Relaxed surfaces of CuIr2Rh2 (P-3m1)

Miller indices refer to the conventional cell with roughly a = 2.7 Å, c = 10.8 Å. A slab's termination, or an adsorbate's site, needn't be the most stable one. Unless it was free, the lattice is the bulk crystal's, which may come from another functional.

A (0001) slab (CuIr2Rh2), relaxed in r2SCAN with the first atom held:
5
Lattice="2.6931 0 0 -1.3466 2.3323 0 0 0 23.0459" pbc="T T F"
Rh 1.347 0.777 11.464
Cu 0 0 7.186
Ir 0 1.555 9.28
Rh 0 1.555 13.688
Ir 1.347 0.777 15.846

A (0001) slab with H2O added as an adsorbate (Cu7H2Ir14ORh14), relaxed in r2SCAN with the first 14 atoms held:
38
Lattice="-1.3466 6.9969 0 -6.7328 2.3323 0 0 0 23.0459" pbc="T T F"
Ir -1.347 0.777 5.95
Ir -5.386 3.11 5.95
Ir -2.693 3.11 5.95
Ir -6.733 5.442 5.95
Ir -4.04 5.442 5.95
Ir -1.347 5.442 5.95
Ir -5.386 7.774 5.95
Rh -2.693 1.555 8.108
Rh -6.733 3.887 8.108
Rh -4.04 3.887 8.108
Rh -1.347 3.887 8.108
Rh -5.386 6.22 8.108
Rh -2.693 6.22 8.108
Rh -6.733 8.552 8.108
Rh -1.348 0.774 10.337
Rh -5.385 3.109 10.322
Rh -2.696 3.099 10.33
Rh -6.722 5.444 10.332
Rh -4.038 5.445 10.336
Rh -1.354 5.45 10.333
Rh -5.384 7.774 10.337
Ir -2.69 1.552 12.542
Ir -6.738 3.885 12.495
Ir -4.039 3.894 12.494
Ir -1.347 3.887 12.468
Ir -5.383 6.221 12.54
Ir -6.727 8.547 12.498
Ir -2.694 6.219 12.554
Cu -6.678 2.344 14.602
Cu -4.071 2.37 14.594
Cu -1.3 2.378 14.593
Cu -5.402 4.625 14.596
Cu -2.676 4.593 14.599
Cu -6.795 7.006 14.589
Cu -4.022 6.984 14.672
O -4.158 7.097 16.799
H -2.781 1.052 16.972
H -5.075 6.84 16.974

A (0001) slab with H2O added as an adsorbate (Cu7H2Ir14ORh14), relaxed in r2SCAN with the first 21 atoms held:
38
Lattice="-1.3466 6.9969 0 -6.7328 2.3323 0 0 0 23.0459" pbc="T T F"
Cu 0 0 5.936
Cu -4.04 2.332 5.936
Cu -1.347 2.332 5.936
Cu -5.386 4.665 5.936
Cu -2.693 4.665 5.936
Cu -6.733 6.997 5.936
Cu -4.04 6.997 5.936
Ir -2.693 1.555 8.03
Ir -6.733 3.887 8.03
Ir -4.04 3.887 8.03
Ir -1.347 3.887 8.03
Ir -5.386 6.22 8.03
Ir -2.693 6.22 8.03
Ir -6.733 8.552 8.03
Rh -1.347 0.777 10.214
Rh -5.386 3.11 10.214
Rh -2.693 3.11 10.214
Rh -6.733 5.442 10.214
Rh -4.04 5.442 10.214
Rh -1.347 5.442 10.214
Rh -5.386 7.774 10.214
Rh -2.691 1.554 12.433
Rh -1.347 3.889 12.419
Rh -5.389 6.221 12.429
Rh -2.695 6.218 12.431
Rh -6.721 3.882 12.462
Rh -4.05 3.88 12.457
Rh -6.736 8.563 12.459
Ir -1.364 0.777 14.585
Ir -2.684 3.11 14.586
Ir -1.359 5.433 14.589
Ir -6.744 5.457 14.584
Ir -4.041 5.457 14.586
Ir -5.381 7.768 14.588
Ir -5.403 3.12 14.659
O -5.301 3.051 16.974
H -5.218 2.094 17.101
H -4.408 3.403 17.109

A (0001) slab with NH3 added as an adsorbate (Cu7H3Ir14NRh14), relaxed in r2SCAN with the first 21 atoms held:
39
Lattice="-1.3466 6.9969 0 -6.7328 2.3323 0 0 0 23.0459" pbc="T T F"
Cu 0 0 5.936
Cu -4.04 2.332 5.936
Cu -1.347 2.332 5.936
Cu -5.386 4.665 5.936
Cu -2.693 4.665 5.936
Cu -6.733 6.997 5.936
Cu -4.04 6.997 5.936
Ir -2.693 1.555 8.03
Ir -6.733 3.887 8.03
Ir -4.04 3.887 8.03
Ir -1.347 3.887 8.03
Ir -5.386 6.22 8.03
Ir -2.693 6.22 8.03
Ir -6.733 8.552 8.03
Rh -1.347 0.777 10.214
Rh -5.386 3.11 10.214
Rh -2.693 3.11 10.214
Rh -6.733 5.442 10.214
Rh -4.04 5.442 10.214
Rh -1.347 5.442 10.214
Rh -5.386 7.774 10.214
Rh -4.04 3.887 12.419
Rh -1.348 3.889 12.431
Rh -5.387 6.217 12.431
Rh -6.73 8.552 12.431
Rh -2.679 1.551 12.461
Rh -6.743 3.877 12.461
Rh -2.697 6.234 12.461
Ir -5.37 3.108 14.584
Ir -2.7 3.125 14.584
Ir -4.05 5.429 14.584
Ir -1.336 5.432 14.584
Ir -6.729 5.456 14.584
Ir -5.401 7.771 14.584
Ir -1.347 0.777 14.715
N -1.347 0.777 16.852
H -0.498 1.225 17.184
H -2.158 1.289 17.184
H -2.73 6.816 17.184

A (0001) slab with NH3 added as an adsorbate (Cu7H3Ir14NRh14), relaxed in r2SCAN with the first 14 atoms held:
39
Lattice="-1.3466 6.9969 0 -6.7328 2.3323 0 0 0 23.0459" pbc="T T F"
Ir -1.347 0.777 5.95
Ir -5.386 3.11 5.95
Ir -2.693 3.11 5.95
Ir -6.733 5.442 5.95
Ir -4.04 5.442 5.95
Ir -1.347 5.442 5.95
Ir -5.386 7.774 5.95
Rh -2.693 1.555 8.108
Rh -6.733 3.887 8.108
Rh -4.04 3.887 8.108
Rh -1.347 3.887 8.108
Rh -5.386 6.22 8.108
Rh -2.693 6.22 8.108
Rh -6.733 8.552 8.108
Rh -1.348 0.775 10.337
Rh -5.386 3.11 10.32
Rh -2.697 3.099 10.33
Rh -6.722 5.444 10.33
Rh -4.041 5.445 10.337
Rh -1.354 5.45 10.33
Rh -5.383 7.774 10.337
Ir -6.74 3.884 12.492
Ir -4.038 3.895 12.492
Ir -1.347 3.887 12.461
Ir -6.727 8.547 12.492
Ir -2.692 1.551 12.553
Ir -5.383 6.223 12.553
Ir -2.697 6.22 12.553
Cu -6.674 2.346 14.596
Cu -4.081 2.376 14.596
Cu -1.287 2.39 14.591
Cu -5.404 4.607 14.596
Cu -2.673 4.585 14.591
Cu -6.812 7.02 14.591
Cu -4.04 6.997 14.701
N -4.04 6.997 16.73
H -2.704 0.951 17.083
H -4.858 6.512 17.083
H -3.21 6.531 17.083
